Relaxed structures: P63/mmc Ti(10-10) on Fm-3m MgO(100)

2 cells of Ti(10-10) on 3 of MgO(100), with [1-210] along [011]; the film is strained by +1.0% and −4.3% in the plane and +1.7% along its normal. The learned potential PET-MAD placed the film on the substrate, for up to three pairs of terminations. DFT then relaxed up to 6 Å on each side of the interface, with the rest of the substrate held and the rest of the film rigid, and the same atoms of each slab alone.

The interface (Mg27O27Ti20), relaxed in r2SCAN+rVV10:
74
Lattice="2.9591 0 0 0 8.8772 0 0 0 43.2" pbc="T T F"
Mg 2.956 0 6.6
O 1.477 1.479 6.584
Mg 2.956 2.959 6.6
O 1.477 4.438 6.584
Mg 2.956 5.918 6.6
O 1.477 7.397 6.584
O 2.956 -0.001 8.707
Mg 1.477 1.479 8.688
O 2.956 2.958 8.707
Mg 1.477 4.439 8.688
O 2.956 5.918 8.707
Mg 1.477 7.397 8.688
Mg 2.957 0 10.783
O 1.478 1.479 10.8
Mg 2.957 2.959 10.783
O 1.478 4.438 10.8
Mg 2.957 5.918 10.783
O 1.478 7.397 10.8
O 0 0 12.883
Mg 1.48 1.48 12.883
O 0 2.959 12.883
Mg 1.48 4.439 12.883
O 0 5.918 12.883
Mg 1.48 7.398 12.883
Mg 0 0 14.975
O 1.48 1.48 14.975
Mg 0 2.959 14.975
O 1.48 4.439 14.975
Mg 0 5.918 14.975
O 1.48 7.398 14.975
O 0 0 17.068
Mg 1.48 1.48 17.068
O 0 2.959 17.068
Mg 1.48 4.439 17.068
O 0 5.918 17.068
Mg 1.48 7.398 17.068
O 1.48 4.438 19.143
Mg 0.001 0 19.18
O 1.48 1.458 19.175
Mg 0.001 2.938 19.161
Mg 0.001 5.939 19.161
O 1.48 7.418 19.175
O 0.001 2.919 21.226
Mg 1.481 4.438 21.18
O 0.001 5.958 21.226
Mg 1.481 1.473 21.311
Mg 1.481 7.404 21.311
O 0.001 0 21.388
O 1.482 4.438 23.134
Mg 0.002 3.088 23.325
Mg 0.002 5.788 23.324
O 1.481 1.557 23.519
O 1.481 7.319 23.519
Mg 0.002 -0.001 23.601
Ti 1.481 1.905 25.58
Ti 1.481 6.968 25.579
Ti 2.953 4.442 26.441
Ti 2.958 8.876 26.805
Ti 0.015 2.263 28.245
Ti 0.015 6.618 28.25
Ti 1.492 4.44 29.126
Ti 1.49 0.004 29.223
Ti 1.497 2.221 30.855
Ti 1.497 6.659 30.855
Ti 0.019 0.001 31.734
Ti 0.019 4.44 31.734
Ti 0 2.225 33.418
Ti 0 6.664 33.418
Ti 1.484 0.004 34.259
Ti 1.484 4.442 34.259
Ti 1.471 2.221 35.879
Ti 1.471 6.659 35.879
Ti 2.952 0.002 36.712
Ti 2.952 4.441 36.712

The strained slab of P63/mmc Ti(10-10) alone (Ti20), relaxed in r2SCAN+rVV10:
20
Lattice="2.9591 0 0 0 8.8772 0 0 0 24" pbc="T T F"
Ti 1.431 2.21 6.449
Ti 1.432 6.649 6.449
Ti 2.891 4.431 7.325
Ti 2.891 8.869 7.326
Ti 0.011 2.212 8.991
Ti 0.012 6.651 8.992
Ti 1.48 4.431 9.871
Ti 1.48 8.871 9.871
Ti 1.492 2.212 11.557
Ti 1.492 6.651 11.557
Ti 0.014 4.431 12.436
Ti 0.014 8.87 12.436
Ti 2.954 2.216 14.12
Ti 2.954 6.655 14.12
Ti 1.479 4.434 14.961
Ti 1.479 8.872 14.961
Ti 1.466 2.212 16.581
Ti 1.466 6.651 16.581
Ti 2.947 4.432 17.414
Ti 2.947 8.871 17.414
